Relaxed structures: Fm-3m ThN(100) on P4132 Nb3Al2C(100)

4 cells of ThN(100) on 1 of Nb3Al2C(100), with [01-1] along [010]; the film is strained by −3.0% and −3.0% in the plane and +2.5% along its normal. The learned potential PET-MAD placed the film on the substrate, for up to three pairs of terminations. DFT then relaxed up to 6 Å on each side of the interface, with the rest of the substrate held and the rest of the film rigid, and the same atoms of each slab alone.

The interface (14 Al, 7 C, 20 N, 21 Nb and 20 Th atoms), relaxed in r2SCAN+rVV10:
82
Lattice="7.0812 0 0 0 7.0812 0 0 0 38.4" pbc="T T F"
Nb 1.59 0.369 7.284
C 4.529 4.5 7.26
Al 0.4 2.97 7.422
Nb 6.254 5.526 7.534
Nb 2.702 4.99 8.066
Al 4.124 0.533 8.328
C 0.901 6.184 8.729
Nb 4.987 3.253 8.896
Al 2.28 2.288 9.19
Nb 6.762 0.88 9.327
Nb 0.309 4.469 9.94
Al 4.802 5.838 10.143
Nb 2.099 6.764 10.534
C 6.232 2.65 10.567
Al 3.041 4.067 10.923
Nb 4.426 1.45 11.133
Nb 0.891 2.083 11.749
Al 6.585 6.584 11.921
C 2.655 0.885 12.308
Nb 5.627 3.857 12.308
Al 1.272 4.813 12.694
Nb 3.857 6.196 12.876
Nb 3.227 2.666 13.52
Al 5.801 1.279 13.704
Nb 1.456 0.315 14.08
C 4.431 4.434 14.101
Al 0.485 3.044 14.452
Nb 6.176 5.641 14.677
Nb 2.626 5.016 15.262
Al 4.049 0.508 15.489
Nb 4.956 3.241 15.895
C 0.803 6.212 15.887
Al 2.256 2.282 16.206
Nb 6.728 0.932 16.444
Nb 0.23 4.269 16.968
Al 4.869 5.985 17.431
Nb 2.113 6.853 17.42
C 6.111 2.655 17.811
Al 2.995 4.066 17.9
Nb 4.324 1.635 18.335
Nb 1.034 2.034 18.717
Al 1.046 5.217 19.181
N 4.483 1.694 20.631
Th 6.094 3.523 20.647
Th 6.185 7.021 20.694
N 0.834 1.743 20.86
Th 2.741 7.036 20.856
Th 2.723 3.467 20.982
N 0.872 5.272 21.055
N 4.485 5.299 21.14
N 6.176 3.493 23.33
N 6.179 7.073 23.278
Th 0.856 1.74 23.434
N 2.622 7.033 23.44
Th 4.405 1.737 23.455
N 2.617 3.524 23.536
Th 0.845 5.28 23.493
Th 4.436 5.28 23.528
N 0.861 1.743 26.068
N 4.401 1.743 26.068
Th 2.631 3.514 26.068
Th 6.172 3.514 26.068
N 0.861 5.284 26.068
N 4.401 5.284 26.068
Th 2.631 7.054 26.068
Th 6.172 7.054 26.068
Th 0.862 1.741 28.628
Th 4.403 1.741 28.628
Th 0.862 5.281 28.628
Th 4.403 5.281 28.628
N 2.635 3.515 28.773
N 6.175 3.515 28.773
N 2.635 7.055 28.773
N 6.175 7.055 28.773
N 0.865 1.746 31.115
N 4.406 1.746 31.115
N 0.865 5.287 31.115
N 4.406 5.287 31.115
Th 2.634 3.511 31.217
Th 6.174 3.511 31.217
Th 2.634 7.052 31.217
Th 6.174 7.052 31.217

The strained slab of Fm-3m ThN(100) alone (20 N and 20 Th atoms), relaxed in r2SCAN+rVV10:
40
Lattice="7.0812 0 0 0 7.0812 0 0 0 24" pbc="T T F"
Th 2.317 0.217 6.819
Th 5.857 0.219 6.818
Th 2.316 3.758 6.819
Th 5.857 3.759 6.819
N 0.545 1.989 6.875
N 4.087 1.988 6.875
N 0.546 5.529 6.875
N 4.086 5.53 6.875
N 2.316 0.218 9.271
N 5.857 0.218 9.27
N 2.316 3.759 9.271
N 5.857 3.759 9.271
Th 0.546 1.988 9.451
Th 4.086 1.988 9.451
Th 0.546 5.529 9.451
Th 4.087 5.529 9.451
Th 2.316 0.218 11.999
Th 5.857 0.218 11.999
N 0.546 1.988 11.999
N 4.086 1.988 11.999
Th 2.316 3.759 11.999
Th 5.857 3.759 11.999
N 0.546 5.529 11.999
N 4.086 5.529 11.999
Th 0.547 1.986 14.559
Th 4.088 1.986 14.559
Th 0.547 5.526 14.559
Th 4.088 5.526 14.559
N 2.32 0.219 14.704
N 5.86 0.219 14.704
N 2.32 3.76 14.704
N 5.86 3.76 14.704
N 0.55 1.991 17.046
N 4.091 1.991 17.046
N 0.55 5.532 17.046
N 4.091 5.532 17.046
Th 2.319 0.216 17.147
Th 5.859 0.216 17.147
Th 2.319 3.756 17.147
Th 5.859 3.756 17.147

The interface (14 Al, 7 C, 20 N, 21 Nb and 20 Th atoms), relaxed in r2SCAN+rVV10:
82
Lattice="7.0812 0 0 0 7.0812 0 0 0 38.4" pbc="T T F"
Al 2.221 2.092 7.032
Nb 6.844 0.921 7.257
Nb 0.283 4.331 7.785
Al 4.853 5.972 7.841
C 6.179 2.674 8.224
Nb 2.056 6.737 8.47
Al 3.04 4.046 8.608
Nb 4.442 1.515 8.87
Nb 0.87 2.096 9.563
Al 6.597 6.569 9.662
C 2.661 0.898 10.083
Nb 5.643 3.858 10.055
Al 1.28 4.802 10.451
Nb 3.861 6.193 10.635
Nb 3.236 2.653 11.277
Al 5.806 1.268 11.447
Nb 1.458 0.301 11.849
C 4.431 4.428 11.833
Al 0.497 3.045 12.242
Nb 6.196 5.627 12.409
Nb 2.655 4.994 13.042
Al 4.039 0.498 13.223
Nb 4.997 3.241 13.625
C 0.896 6.195 13.624
Al 2.261 2.257 14.001
Nb 6.76 0.879 14.184
Nb 0.302 4.419 14.801
Al 4.755 5.811 15.005
C 6.195 2.604 15.404
Nb 2.083 6.725 15.467
Al 3.005 4.025 15.775
Nb 4.301 1.464 15.922
Nb 0.974 2.091 16.602
Al 6.58 6.463 16.655
Nb 5.529 3.86 17.03
C 2.586 0.866 17.312
Al 1.281 4.598 17.646
Nb 3.946 6.363 17.921
Al 5.955 1.361 18.144
Nb 3.534 2.49 18.548
C 4.191 4.454 18.692
Nb 1.137 7.004 18.69
Th 5.949 4.623 20.619
Th 2.457 4.704 20.767
N 0.617 6.418 20.898
Th 5.909 1.095 21.045
Th 2.364 1.155 21.05
N 4.156 2.844 21.093
N 0.574 2.978 21.307
N 4.307 6.35 21.323
N 2.418 1.127 23.527
N 2.412 4.663 23.492
N 5.952 1.114 23.56
Th 4.181 2.915 23.639
N 5.96 4.665 23.572
Th 0.647 6.412 23.617
Th 0.634 2.927 23.668
Th 4.185 6.397 23.681
Th 2.416 1.121 26.247
Th 5.957 1.121 26.247
N 0.646 2.891 26.247
N 4.186 2.891 26.247
Th 2.416 4.662 26.247
Th 5.957 4.662 26.247
N 0.646 6.432 26.247
N 4.186 6.432 26.247
Th 0.647 2.889 28.807
Th 4.188 2.889 28.807
Th 0.647 6.429 28.807
Th 4.188 6.429 28.807
N 2.42 1.122 28.952
N 5.96 1.122 28.952
N 2.42 4.662 28.952
N 5.96 4.662 28.952
N 0.65 2.894 31.294
N 4.191 2.894 31.294
N 0.65 6.435 31.294
N 4.191 6.435 31.294
Th 2.418 1.119 31.395
Th 5.959 1.119 31.395
Th 2.418 4.659 31.395
Th 5.959 4.659 31.395

The interface (14 Al, 7 C, 20 N, 21 Nb and 20 Th atoms), relaxed in r2SCAN+rVV10:
82
Lattice="7.0812 0 0 0 7.0812 0 0 0 38.4" pbc="T T F"
Nb 3.408 2.703 7.081
Al 5.87 1.227 7.177
C 4.397 4.335 7.577
Nb 1.447 0.398 7.759
Al 0.618 3.098 7.83
Nb 6.031 5.552 8.079
Nb 2.674 5.018 8.719
Al 4.022 0.495 8.884
C 0.828 6.151 9.215
Nb 5.003 3.198 9.368
Al 2.272 2.285 9.696
Nb 6.771 0.871 9.887
Nb 0.309 4.458 10.471
Al 4.804 5.825 10.662
Nb 2.072 6.78 11.046
C 6.231 2.649 11.073
Al 3.035 4.059 11.445
Nb 4.43 1.459 11.66
Nb 0.885 2.087 12.262
Al 6.583 6.583 12.444
C 2.655 0.885 12.831
Nb 5.627 3.857 12.831
Al 1.272 4.813 13.218
Nb 3.871 6.213 13.372
Nb 3.243 2.662 14.027
Al 5.853 1.281 14.232
Nb 1.465 0.316 14.625
C 4.446 4.455 14.585
Al 0.537 3.05 15.03
Nb 6.229 5.628 15.199
Nb 2.675 5.004 15.75
Al 4.077 0.526 15.942
Nb 5.011 3.237 16.331
C 0.817 6.164 16.414
Al 2.279 2.283 16.814
Nb 6.824 0.957 17.088
Nb 0.266 4.353 17.62
Al 4.956 5.951 17.762
Nb 2.202 6.772 17.848
C 6.02 2.729 18.267
Al 3.179 4.134 18.344
Nb 4.345 1.467 18.68
Th 6.227 6.458 20.841
N 4.444 1.143 20.907
Th 6.134 2.969 20.857
Th 2.519 2.801 21.032
Th 2.645 6.327 20.955
N 0.725 1.112 21.327
N 0.832 4.627 21.317
N 4.413 4.711 21.334
N 2.618 2.881 23.545
N 2.632 6.416 23.46
N 6.146 6.441 23.507
Th 4.394 1.115 23.623
N 6.149 2.873 23.565
Th 0.839 1.095 23.705
Th 4.4 4.649 23.7
Th 0.825 4.66 23.707
N 0.845 1.113 26.278
N 4.385 1.113 26.278
Th 2.615 2.884 26.278
Th 6.155 2.884 26.278
N 0.845 4.654 26.278
N 4.385 4.654 26.278
Th 2.615 6.424 26.278
Th 6.155 6.424 26.278
Th 0.846 1.111 28.838
Th 4.387 1.111 28.838
Th 0.846 4.651 28.838
Th 4.387 4.651 28.838
N 2.619 2.885 28.983
N 6.159 2.885 28.983
N 2.619 6.425 28.983
N 6.159 6.425 28.983
N 0.849 1.116 31.324
N 4.389 1.116 31.324
N 0.849 4.657 31.324
N 4.389 4.657 31.324
Th 2.617 2.881 31.426
Th 6.158 2.881 31.426
Th 2.617 6.422 31.426
Th 6.158 6.422 31.426
